Relaxed structures from a DFT study of interstitial H in amorphous In-Zn oxide (In:Zn = 2:1)

They can include metastable forms and reference structures, such as a clean host or a free molecule. Learned potentials proposed many of the starting structures, and made any amorphous part.

A periodic cell (HIn48O96Zn24, charge -1), relaxed in r2SCAN:
169
Lattice="13.0111 0 0 0 13.0111 0 0 0 13.0111" pbc="T T T"
O 4.949 6.243 0.111
In 12.098 8.146 0.174
In 1.892 9.633 0.246
O 8.213 6.52 0.251
O 7.911 2.759 0.391
Zn 1.624 6.371 0.352
O 5.645 8.963 0.424
O 4.093 3.623 0.488
O 6.091 11.707 0.526
In 11.903 4.06 0.639
O 11.034 1.985 0.781
In 2.056 12.811 0.822
In 2.042 3.116 0.917
Zn 5.958 3.007 1.039
O 12.704 6.054 0.969
O 2.709 7.925 1.141
Zn 6.586 0.295 1.329
O 10.671 11.152 1.303
O 0.071 12.598 1.332
In 6.469 7.149 1.389
O 3.056 11.088 1.391
O 9.942 4.515 1.45
Zn 5.003 10.476 1.488
O 0.319 9.398 1.6
O 10.738 8.1 1.728
In 9.229 9.55 1.651
O 6.369 4.848 1.833
O 2.186 5.093 1.864
In 9.266 2.445 1.959
In 9.555 6.448 2.001
H 7.476 10.516 1.994
O 2.457 1.424 2.065
In 4.235 5.329 2.078
O 0.208 3.254 2.192
O 8.297 0.541 2.445
In 12.344 1.328 2.483
Zn 9.611 12.201 2.631
O 5.892 1.628 2.65
O 8.061 7.827 2.665
Zn 1.581 8.275 2.747
In 12.398 10.945 2.713
Zn 0.408 5.304 2.788
O 4.994 7.12 2.915
In 3.976 1.879 3.391
O 5.067 10.405 3.418
Zn 3.014 11.193 3.376
O 11.299 12.61 3.49
O 10.654 2.232 3.611
O 8.215 3.371 3.713
Zn 6.587 4.54 3.699
O 9.285 10.454 3.668
In 7.169 10.436 3.84
O 4.573 3.967 3.855
O 0.758 6.96 3.886
O 1.064 11.713 3.909
O 2.568 9.347 4.011
O 9.941 6.155 4.067
O 3.719 12.925 4.224
In 7.355 1.435 4.308
O 12.248 4.813 4.407
In 4.592 8.561 4.381
O 12.136 9.383 4.351
In 10.214 4.073 4.524
O 12.951 1.417 4.648
In 11.715 7.223 4.69
Zn 8.214 7.351 4.656
O 2.52 2.378 4.856
O 6.82 12.21 4.982
In 0.63 3.385 5.132
O 6.989 5.808 5.149
O 6.864 8.768 5.128
In 1.729 0.404 5.229
In 10.898 0.681 5.19
Zn 10.424 9.934 5.222
In 1.046 10.195 5.373
O 8.878 1.043 5.743
In 1.874 6.764 5.707
O 6.314 2.555 5.834
O 3.953 7.189 5.824
In 4.734 11.944 5.768
In 3.898 3.762 5.902
O 9.859 8.078 5.901
O 2.002 4.769 6.065
O 4.648 9.945 6.262
O 10.084 11.495 6.264
O 2.525 11.677 6.262
O 9.539 3.743 6.476
In 7.501 4.264 6.489
Zn 5.702 6.572 6.644
O 12.701 6.94 6.582
O 1.681 8.635 6.602
In 8.175 12.254 6.667
Zn 6.404 9.343 6.944
O 12.628 3.444 6.979
O 12.671 10.384 6.958
O 11.2 0.721 7.263
O 1.297 0.913 7.272
O 5.125 4.816 7.28
O 3.916 2.303 7.412
O 5.646 12.841 7.429
In 3.473 8.713 7.636
In 9.419 7.172 7.723
Zn 0.008 8.608 7.656
In 12.576 5.274 7.779
O 7.653 6.079 7.781
In 5.859 1.899 7.872
In 9.46 2.1 7.897
O 7.401 10.653 7.893
In 11.437 11.698 7.914
O 5.441 8.05 8.061
In 2.041 12.158 8.211
In 12.677 1.81 8.255
O 7.52 3.184 8.415
O 8.391 0.328 8.486
O 10.708 5.772 8.474
O 2.643 6.828 8.551
Zn 3.898 5.319 8.739
Zn 2.777 2.087 8.87
O 2.515 10.197 8.966
O 0.17 12.152 9.225
In 6.364 12.124 9.252
O 10.952 2.411 9.399
O 9.495 8.37 9.427
Zn 8.433 9.966 9.411
In 7.139 4.994 9.537
O 10.35 11.008 9.529
O 12.946 8.63 9.556
O 2.91 0.292 9.745
O 0.992 2.313 9.764
O 0.11 5.517 9.839
O 5.878 1.126 9.946
O 3.406 3.791 10
Zn 5.396 7.84 10.016
O 5.317 5.896 10.062
Zn 9.335 12.55 10.157
In 1.681 7.301 10.329
Zn 11.064 9.146 10.386
In 0.491 10.487 10.417
In 10.973 5.631 10.504
Zn 3.544 10.357 10.603
O 7.783 11.434 10.608
In 1.418 4.104 10.746
O 8.754 5.706 10.7
O 6.955 8.725 10.661
O 5.05 11.467 10.827
Zn 1.07 0.667 10.923
O 3.653 8.424 10.927
O 9.11 1.034 11.309
O 6.699 3.905 11.337
In 4.325 0.44 11.363
In 7.232 1.848 11.45
In 10.985 1.92 11.517
In 8.641 7.719 11.498
O 12.277 0.303 11.612
O 10.841 7.421 11.616
In 4.528 4.743 11.697
O 2.435 5.726 11.681
O 10.666 4.055 11.846
O 1.993 11.064 11.771
O 12.017 10.12 11.899
O 0.924 8.054 12.128
In 6.778 10.337 12.122
O 2.502 1.049 12.281
O 0.566 3.395 12.475
In 8.519 4.572 12.565
Zn 4.141 7.908 12.726
O 8.643 9.446 12.692
O 5.699 1.3 12.758
Zn 11.751 11.892 12.828

A periodic cell (HIn48O96Zn24, charge -1), relaxed in HSE06:
169
Lattice="13.0111 0 0 0 13.0111 0 0 0 13.0111" pbc="T T T"
O 4.949 6.244 0.122
O 8.201 6.511 0.249
In 12.092 8.153 0.155
In 1.865 9.648 0.25
O 7.911 2.772 0.393
Zn 1.618 6.378 0.36
O 5.658 8.962 0.429
O 4.091 3.64 0.469
O 6.117 11.701 0.521
In 11.915 4.051 0.606
O 11.025 1.993 0.771
In 2.055 3.155 0.936
In 2.066 12.846 0.885
Zn 5.949 3.007 1.04
O 12.701 6.04 0.964
O 2.688 7.955 1.137
Zn 6.595 0.3 1.326
O 10.677 11.155 1.322
O 9.948 4.525 1.404
In 6.471 7.149 1.394
O 3.041 11.104 1.388
O 0.081 12.63 1.356
Zn 5.003 10.486 1.473
O 0.3 9.42 1.596
O 10.721 8.097 1.677
In 9.233 9.551 1.657
In 9.27 2.459 1.948
O 6.348 4.846 1.852
O 2.202 5.106 1.883
In 9.568 6.444 1.986
H 7.47 10.5 2.008
O 2.501 1.473 2.067
In 4.245 5.331 2.086
O 0.201 3.251 2.156
O 8.309 0.558 2.447
In 12.332 1.35 2.479
Zn 9.608 12.199 2.649
O 5.892 1.622 2.67
O 8.075 7.795 2.662
Zn 1.546 8.289 2.747
In 12.396 10.962 2.725
Zn 0.392 5.289 2.789
O 4.992 7.125 2.907
In 3.989 1.876 3.428
O 5.058 10.399 3.404
Zn 3.014 11.184 3.382
O 11.299 12.623 3.499
O 10.662 2.247 3.598
O 8.237 3.374 3.699
Zn 6.591 4.527 3.712
O 9.267 10.447 3.666
In 7.152 10.438 3.846
O 4.571 3.954 3.877
O 0.738 6.956 3.888
O 1.056 11.707 3.924
O 10.002 6.143 4.035
O 2.551 9.345 4.011
O 3.713 12.921 4.243
In 7.382 1.449 4.301
O 12.125 9.373 4.342
O 12.274 4.764 4.425
In 4.576 8.568 4.362
In 10.23 4.076 4.523
O 12.964 1.428 4.643
In 11.721 7.227 4.708
Zn 8.211 7.351 4.651
O 2.526 2.366 4.885
O 6.809 12.186 5.009
O 6.851 8.771 5.116
In 1.724 0.401 5.244
In 10.919 0.714 5.175
In 0.645 3.374 5.181
O 7.014 5.795 5.162
Zn 10.412 9.913 5.218
In 1.045 10.197 5.382
O 8.899 1.002 5.704
In 1.87 6.765 5.685
O 6.365 2.542 5.847
O 3.939 7.2 5.797
In 4.724 11.946 5.783
In 3.891 3.774 5.913
O 9.843 8.035 5.905
O 2.016 4.783 6.047
O 4.627 9.948 6.237
O 10.061 11.435 6.299
O 2.504 11.686 6.272
O 9.537 3.708 6.458
In 7.509 4.264 6.511
Zn 5.687 6.575 6.616
O 12.702 6.926 6.588
O 1.681 8.623 6.587
In 8.19 12.236 6.654
Zn 6.38 9.359 6.927
O 12.653 10.36 6.936
O 12.667 3.449 7.028
O 11.218 0.699 7.234
O 1.302 0.916 7.284
O 5.118 4.835 7.262
O 3.941 2.349 7.437
O 5.58 12.843 7.455
In 3.469 8.713 7.618
In 9.417 7.159 7.737
Zn 0.027 8.605 7.662
In 12.57 5.28 7.798
O 7.675 6.054 7.802
In 5.869 1.888 7.869
In 9.458 2.083 7.88
O 7.372 10.667 7.89
In 11.436 11.678 7.896
O 5.433 8.053 8.041
In 2.047 12.163 8.225
In 12.676 1.79 8.264
O 8.375 0.335 8.446
O 7.519 3.182 8.416
O 10.71 5.774 8.488
O 2.654 6.851 8.576
Zn 3.911 5.33 8.743
Zn 2.774 2.093 8.871
O 2.558 10.206 8.927
O 0.163 12.123 9.195
In 6.34 12.118 9.247
O 10.934 2.338 9.383
O 9.484 8.371 9.418
Zn 8.421 9.967 9.395
O 10.345 11.017 9.513
In 7.155 4.985 9.551
O 12.961 8.649 9.562
O 2.905 0.305 9.748
O 0.983 2.327 9.768
O 0.101 5.515 9.843
O 5.886 1.119 9.947
O 3.394 3.818 10.013
Zn 5.404 7.837 10.001
O 5.34 5.888 10.068
Zn 9.3 12.554 10.128
In 1.711 7.326 10.35
Zn 11.056 9.151 10.372
In 0.464 10.502 10.422
In 10.975 5.642 10.512
Zn 3.534 10.348 10.594
O 7.762 11.427 10.592
In 1.417 4.123 10.74
O 8.762 5.706 10.715
O 6.961 8.716 10.675
O 5.039 11.472 10.818
O 3.668 8.42 10.938
Zn 1.08 0.71 10.957
O 9.086 1.037 11.297
O 6.715 3.903 11.338
In 4.331 0.426 11.358
In 7.22 1.855 11.453
In 10.957 1.903 11.505
In 8.638 7.717 11.51
O 12.276 0.315 11.618
O 10.835 7.427 11.605
In 4.517 4.769 11.698
O 2.429 5.744 11.683
O 1.981 11.016 11.744
O 10.69 4.039 11.816
O 12.005 10.128 11.895
O 0.912 8.059 12.132
In 6.792 10.331 12.125
O 2.527 0.987 12.298
O 0.612 3.41 12.477
In 8.524 4.572 12.563
Zn 4.143 7.913 12.748
O 8.638 9.439 12.707
O 5.701 1.294 12.752
Zn 11.757 11.896 12.841

A periodic cell (HIn48O96Zn24, charge +1), relaxed in r2SCAN:
169
Lattice="13.0111 0 0 0 13.0111 0 0 0 13.0111" pbc="T T T"
O 4.948 6.247 0.105
O 8.189 6.524 0.236
In 12.124 8.124 0.158
Zn 1.644 6.377 0.345
In 1.907 9.65 0.258
O 7.885 2.758 0.422
O 5.604 8.986 0.367
O 4.158 3.575 0.477
In 11.913 4.062 0.628
O 11.031 1.992 0.784
In 2.062 12.827 0.826
In 2.074 3.084 0.901
O 12.735 6.052 0.95
Zn 5.984 2.986 1.118
O 2.731 7.939 1.134
O 6.757 11.362 1.13
O 10.703 11.174 1.244
O 0.083 12.611 1.313
Zn 6.64 0.228 1.419
O 9.931 4.535 1.418
In 6.455 7.174 1.37
Zn 5.021 10.491 1.444
O 3.141 11.133 1.371
O 0.335 9.407 1.594
In 9.302 9.552 1.574
O 10.766 8.073 1.715
O 2.217 5.072 1.823
O 6.379 4.873 1.855
In 9.274 2.496 1.983
In 4.253 5.317 2.042
In 9.516 6.467 1.98
O 2.454 1.417 2.106
O 0.22 3.266 2.192
O 8.315 0.631 2.511
In 12.344 1.343 2.476
Zn 9.626 12.29 2.484
O 8.039 7.929 2.614
O 5.871 1.62 2.689
Zn 1.59 8.269 2.74
In 12.392 10.958 2.686
Zn 0.442 5.287 2.762
O 4.998 7.123 2.927
In 3.966 1.887 3.434
O 5.086 10.454 3.387
O 9.036 10.595 3.371
Zn 2.991 11.232 3.36
O 11.281 12.619 3.453
O 10.659 2.27 3.628
Zn 6.585 4.598 3.725
O 8.196 3.413 3.758
In 7.092 10.562 3.838
O 4.563 4.031 3.906
O 0.796 6.94 3.877
O 1.042 11.693 3.912
O 9.891 6.175 4.04
O 2.589 9.369 3.987
In 7.349 1.472 4.342
In 4.605 8.631 4.338
O 12.116 9.329 4.254
O 3.681 12.915 4.277
O 12.23 4.85 4.396
O 12.942 1.41 4.636
In 10.194 4.099 4.555
In 11.716 7.169 4.616
Zn 8.202 7.421 4.632
H 4.271 6.26 4.838
O 2.509 2.386 4.878
In 0.599 3.381 5.122
O 6.829 8.828 5.097
O 6.734 12.248 5.093
In 1.697 0.401 5.237
In 10.87 0.679 5.161
O 6.988 5.862 5.185
In 1.04 10.162 5.357
O 3.975 6.91 5.503
Zn 10.676 9.853 5.479
O 8.867 1.049 5.775
In 1.783 6.723 5.759
In 4.652 11.927 5.844
O 6.275 2.521 5.876
O 9.852 8.071 5.903
In 3.875 3.727 5.955
O 1.958 4.743 6.137
O 4.553 9.871 6.228
O 10.052 11.488 6.177
O 2.433 11.643 6.301
O 9.504 3.765 6.492
In 7.464 4.244 6.487
O 12.689 6.915 6.56
O 1.732 8.62 6.601
In 8.185 12.231 6.683
Zn 5.86 6.587 6.787
O 12.429 10.198 6.793
O 12.538 3.413 6.936
Zn 6.36 9.38 6.916
O 11.185 0.68 7.239
O 1.317 0.967 7.279
O 5.102 4.86 7.263
O 3.928 2.314 7.474
Zn 12.999 8.552 7.648
O 5.353 12.771 7.61
In 9.421 7.157 7.724
In 12.553 5.23 7.767
O 7.642 6.08 7.817
In 3.419 8.83 7.795
In 5.859 1.833 7.914
In 9.429 2.09 7.877
O 7.339 10.663 7.913
In 11.425 11.667 7.877
O 5.38 8.063 8.021
In 12.647 1.794 8.242
In 2.085 12.255 8.246
O 7.495 3.171 8.409
O 8.269 0.34 8.476
O 10.705 5.762 8.475
O 2.658 6.871 8.52
Zn 3.902 5.34 8.749
Zn 2.749 2.148 8.894
O 2.572 10.315 9.044
O 0.146 12.061 9.086
In 6.322 12.11 9.327
O 10.916 2.37 9.378
O 9.505 8.372 9.419
Zn 8.401 9.953 9.416
O 12.994 8.663 9.534
O 10.289 11.023 9.474
In 7.146 4.943 9.56
O 0.953 2.375 9.743
O 2.839 0.357 9.842
O 0.119 5.546 9.813
O 5.856 1.13 10.013
O 3.4 3.819 10.012
Zn 5.432 7.837 10.011
O 5.341 5.899 10.06
Zn 9.31 12.559 10.135
In 1.661 7.307 10.313
Zn 11.071 9.155 10.371
In 0.511 10.529 10.423
In 10.979 5.623 10.503
O 6.973 8.746 10.648
O 7.77 11.438 10.644
O 8.756 5.678 10.706
Zn 3.573 10.396 10.718
In 1.411 4.145 10.754
O 3.667 8.444 10.872
Zn 1.085 0.818 11.001
O 5.075 11.497 11.06
O 9.111 1.016 11.317
In 4.296 0.502 11.397
O 6.682 3.862 11.358
In 7.23 1.802 11.526
In 10.977 1.918 11.504
In 8.649 7.696 11.467
O 12.309 0.319 11.562
O 10.855 7.418 11.6
In 4.551 4.732 11.694
O 2.453 5.761 11.668
O 10.68 4.042 11.836
O 1.985 11.12 11.818
O 12.015 10.135 11.857
O 0.947 8.088 12.117
In 6.836 10.347 12.188
O 2.517 1.163 12.356
O 0.581 3.389 12.472
In 8.514 4.563 12.571
Zn 4.117 7.886 12.67
O 8.678 9.418 12.666
O 5.766 1.046 12.843
Zn 11.791 11.909 12.786

A periodic cell (HIn48O96Zn24, charge +1), relaxed in HSE06:
169
Lattice="13.0111 0 0 0 13.0111 0 0 0 13.0111" pbc="T T T"
O 4.946 6.25 0.115
In 12.119 8.118 0.146
O 8.181 6.519 0.235
In 1.874 9.664 0.266
O 7.889 2.779 0.414
Zn 1.642 6.382 0.355
O 5.627 8.98 0.382
O 4.144 3.602 0.458
In 11.924 4.05 0.598
O 11.022 2.001 0.776
In 2.083 3.118 0.914
O 12.729 6.038 0.943
In 2.074 12.862 0.886
O 6.688 11.422 1.012
Zn 5.969 2.991 1.103
O 2.707 7.968 1.135
O 10.715 11.172 1.261
O 0.096 12.638 1.344
Zn 6.641 0.262 1.396
O 9.94 4.545 1.381
In 6.458 7.168 1.376
Zn 5.022 10.507 1.429
O 3.118 11.145 1.376
O 0.313 9.427 1.598
In 9.309 9.549 1.556
O 10.752 8.07 1.673
O 2.226 5.083 1.844
O 6.357 4.868 1.868
In 9.277 2.515 1.966
In 4.257 5.319 2.044
In 9.529 6.461 1.969
O 2.501 1.466 2.105
O 0.213 3.26 2.156
O 8.319 0.658 2.491
In 12.328 1.361 2.471
Zn 9.616 12.294 2.483
O 8.055 7.886 2.618
O 5.871 1.626 2.709
Zn 1.558 8.287 2.744
In 12.387 10.973 2.703
Zn 0.425 5.271 2.759
O 4.995 7.123 2.922
O 8.957 10.608 3.297
O 5.102 10.425 3.367
Zn 2.991 11.223 3.37
In 3.979 1.883 3.467
O 11.271 12.627 3.459
O 10.662 2.279 3.613
O 8.219 3.419 3.742
Zn 6.58 4.578 3.733
O 4.558 4.016 3.924
O 0.771 6.938 3.873
In 7.074 10.531 3.905
O 1.03 11.687 3.936
O 9.945 6.16 4.018
O 2.579 9.369 3.991
In 7.379 1.49 4.326
In 4.588 8.627 4.322
O 12.115 9.318 4.269
O 3.678 12.904 4.292
O 12.255 4.81 4.416
In 10.211 4.096 4.548
O 12.952 1.42 4.629
In 11.725 7.16 4.634
Zn 8.208 7.398 4.628
H 4.259 6.266 4.829
O 2.516 2.368 4.906
In 10.888 0.703 5.147
O 6.822 8.8 5.115
O 6.725 12.213 5.124
In 1.692 0.396 5.249
In 0.614 3.368 5.166
O 7.016 5.835 5.196
In 1.044 10.164 5.371
O 3.957 6.919 5.48
Zn 10.713 9.807 5.551
O 8.884 1.008 5.734
In 1.773 6.719 5.728
O 6.329 2.514 5.882
O 9.856 8.025 5.925
In 4.643 11.932 5.864
In 3.87 3.738 5.962
O 1.978 4.753 6.107
O 4.544 9.876 6.209
O 10.036 11.431 6.219
O 2.423 11.651 6.313
O 9.515 3.725 6.474
In 7.488 4.236 6.499
O 12.701 6.9 6.569
O 1.739 8.603 6.582
In 8.194 12.222 6.677
Zn 5.872 6.578 6.784
O 12.441 10.19 6.809
Zn 6.339 9.39 6.921
O 12.586 3.425 6.984
O 11.208 0.667 7.21
O 1.307 0.953 7.284
O 5.088 4.874 7.254
O 3.95 2.346 7.486
O 5.346 12.786 7.61
In 9.416 7.145 7.747
Zn 0.023 8.545 7.659
In 12.546 5.24 7.791
O 7.654 6.061 7.826
In 3.416 8.823 7.778
In 5.868 1.836 7.906
In 9.434 2.074 7.865
O 7.32 10.676 7.911
In 11.424 11.666 7.876
O 5.369 8.061 8.01
In 12.65 1.783 8.249
In 2.077 12.253 8.259
O 8.278 0.349 8.443
O 7.499 3.175 8.409
O 10.703 5.76 8.491
O 2.662 6.896 8.553
Zn 3.907 5.352 8.753
Zn 2.762 2.152 8.904
O 2.601 10.314 9.009
O 0.144 12.037 9.082
In 6.304 12.112 9.317
O 10.907 2.303 9.365
O 9.494 8.374 9.416
Zn 8.394 9.959 9.404
O 0 8.667 9.545
O 10.291 11.032 9.469
In 7.154 4.94 9.567
O 0.952 2.382 9.744
O 2.846 0.364 9.832
O 0.108 5.543 9.821
O 5.865 1.127 10.003
O 3.388 3.842 10.021
Zn 5.424 7.835 10.007
O 5.355 5.893 10.063
Zn 9.279 12.565 10.118
In 1.686 7.326 10.341
Zn 11.06 9.163 10.371
In 0.493 10.527 10.426
In 10.979 5.636 10.514
O 7.75 11.434 10.621
In 1.409 4.157 10.747
O 8.757 5.681 10.713
O 6.973 8.735 10.655
Zn 3.559 10.39 10.706
O 3.674 8.443 10.896
Zn 1.087 0.849 11.027
O 5.062 11.504 11.025
O 9.085 1.027 11.307
In 4.302 0.491 11.387
O 6.69 3.87 11.353
In 7.218 1.822 11.516
In 10.95 1.904 11.496
In 8.639 7.696 11.475
O 12.303 0.335 11.578
O 10.845 7.422 11.595
In 4.541 4.756 11.694
O 2.443 5.77 11.671
O 10.7 4.03 11.808
O 1.974 11.071 11.793
O 12.011 10.138 11.856
O 0.934 8.087 12.129
In 6.833 10.344 12.17
O 2.534 1.104 12.364
O 0.621 3.398 12.47
In 8.515 4.57 12.566
Zn 4.122 7.902 12.706
O 8.667 9.417 12.665
O 5.75 1.103 12.824
Zn 11.8 11.911 12.799

A periodic cell (HIn48O96Zn24, charge +1), relaxed in r2SCAN:
169
Lattice="13.0111 0 0 0 13.0111 0 0 0 13.0111" pbc="T T T"
O 4.92 6.225 0.106
O 8.181 6.516 0.223
In 12.137 8.116 0.153
Zn 1.641 6.306 0.33
O 5.575 8.973 0.332
In 1.948 9.66 0.27
O 7.872 2.779 0.424
O 4.173 3.561 0.5
In 11.915 4.061 0.627
O 11.042 1.993 0.777
In 2.067 12.821 0.824
In 2.073 3.072 0.902
O 12.739 6.05 0.958
Zn 5.994 2.978 1.122
O 6.736 11.352 1.1
O 2.805 7.956 1.246
O 10.708 11.162 1.24
O 0.086 12.607 1.312
Zn 6.64 0.217 1.401
O 9.933 4.536 1.407
In 6.434 7.157 1.35
O 3.14 11.12 1.38
Zn 5.031 10.468 1.455
O 0.343 9.424 1.57
In 9.294 9.544 1.563
O 10.756 8.065 1.696
O 2.215 5.072 1.818
O 6.369 4.938 1.898
H 3.635 7.785 1.877
In 9.279 2.486 1.967
In 9.499 6.463 1.98
O 2.453 1.407 2.1
In 4.251 5.247 2.092
O 0.223 3.265 2.193
O 8.315 0.626 2.485
In 12.341 1.342 2.482
Zn 9.61 12.274 2.477
O 7.993 7.91 2.604
O 5.874 1.611 2.671
O 4.723 7.283 2.721
In 12.381 10.973 2.692
Zn 0.431 5.278 2.773
Zn 1.379 8.352 2.841
O 9.007 10.582 3.348
In 3.969 1.865 3.429
O 5.068 10.377 3.389
Zn 2.991 11.214 3.383
O 11.264 12.622 3.444
O 10.654 2.262 3.621
O 8.2 3.391 3.721
Zn 6.591 4.542 3.75
O 4.572 3.972 3.875
O 0.769 6.908 3.901
In 7.071 10.511 3.861
O 1.027 11.707 3.915
O 9.863 6.17 4.039
O 2.538 9.373 3.999
O 12.131 9.329 4.244
In 7.35 1.461 4.333
O 3.688 12.908 4.261
O 12.196 4.838 4.395
In 4.551 8.587 4.418
O 12.93 1.412 4.642
In 10.169 4.086 4.551
Zn 8.199 7.392 4.641
In 11.701 7.133 4.673
O 2.496 2.393 4.858
O 6.749 12.252 5.049
In 0.585 3.388 5.125
O 6.834 8.788 5.111
In 1.695 0.419 5.238
In 10.859 0.669 5.16
O 6.957 5.857 5.158
In 1.006 10.197 5.388
Zn 10.689 9.844 5.501
O 8.862 1.057 5.777
In 1.857 6.762 5.758
O 3.929 7.174 5.797
In 4.674 11.975 5.845
O 6.29 2.548 5.853
In 3.856 3.772 5.922
O 9.884 8.05 5.911
O 1.944 4.757 6.112
O 10.037 11.492 6.163
O 4.609 9.957 6.254
O 2.432 11.67 6.277
O 9.482 3.772 6.489
In 7.442 4.284 6.512
Zn 5.68 6.588 6.642
O 12.711 6.911 6.574
O 1.656 8.668 6.632
In 8.167 12.246 6.678
O 12.375 10.187 6.817
Zn 6.388 9.373 6.93
O 12.548 3.417 6.95
O 11.187 0.68 7.234
O 1.32 0.966 7.294
O 5.114 4.825 7.272
O 3.902 2.312 7.42
O 5.476 12.826 7.56
In 9.422 7.135 7.733
Zn 12.989 8.547 7.68
In 3.453 8.74 7.67
In 12.605 5.239 7.776
O 7.64 6.08 7.806
In 5.834 1.893 7.899
In 9.422 2.097 7.873
O 7.369 10.669 7.915
In 11.391 11.674 7.887
O 5.43 8.065 8.024
In 12.64 1.791 8.243
In 2.071 12.216 8.233
O 7.493 3.171 8.421
O 8.334 0.322 8.496
O 10.739 5.758 8.47
O 2.64 6.829 8.524
Zn 3.906 5.327 8.75
Zn 2.724 2.114 8.839
O 2.568 10.269 8.986
O 0.138 12.051 9.082
In 6.362 12.139 9.312
O 10.912 2.357 9.383
O 9.515 8.366 9.422
Zn 8.416 9.953 9.418
In 7.145 4.965 9.55
O 10.314 11.008 9.515
O 0.001 8.633 9.578
O 0.954 2.359 9.745
O 2.844 0.333 9.817
O 0.137 5.536 9.834
O 5.858 1.146 9.997
O 3.421 3.782 10.008
Zn 5.465 7.835 9.952
O 5.334 5.899 10.07
Zn 9.329 12.557 10.16
In 1.682 7.306 10.318
Zn 11.082 9.154 10.38
In 0.535 10.521 10.406
In 10.996 5.615 10.495
Zn 3.589 10.404 10.625
O 7.783 11.438 10.646
In 1.438 4.126 10.742
O 8.771 5.678 10.693
O 6.979 8.738 10.655
O 3.654 8.448 10.815
Zn 1.093 0.792 10.983
O 5.085 11.495 11.016
O 9.113 1.013 11.349
In 4.301 0.494 11.371
O 6.689 3.869 11.35
In 7.231 1.808 11.514
In 10.986 1.907 11.503
In 8.662 7.693 11.463
O 12.316 0.303 11.562
O 10.876 7.41 11.599
In 4.565 4.697 11.69
O 2.482 5.742 11.662
O 10.69 4.036 11.83
O 2.018 11.092 11.797
O 12.069 10.101 11.874
O 1.047 8.027 12.222
In 6.83 10.346 12.171
O 2.521 1.145 12.342
O 0.597 3.409 12.474
Zn 4.203 7.839 12.503
In 8.537 4.562 12.552
O 8.677 9.417 12.656
O 5.77 1.038 12.822
Zn 11.805 11.89 12.785
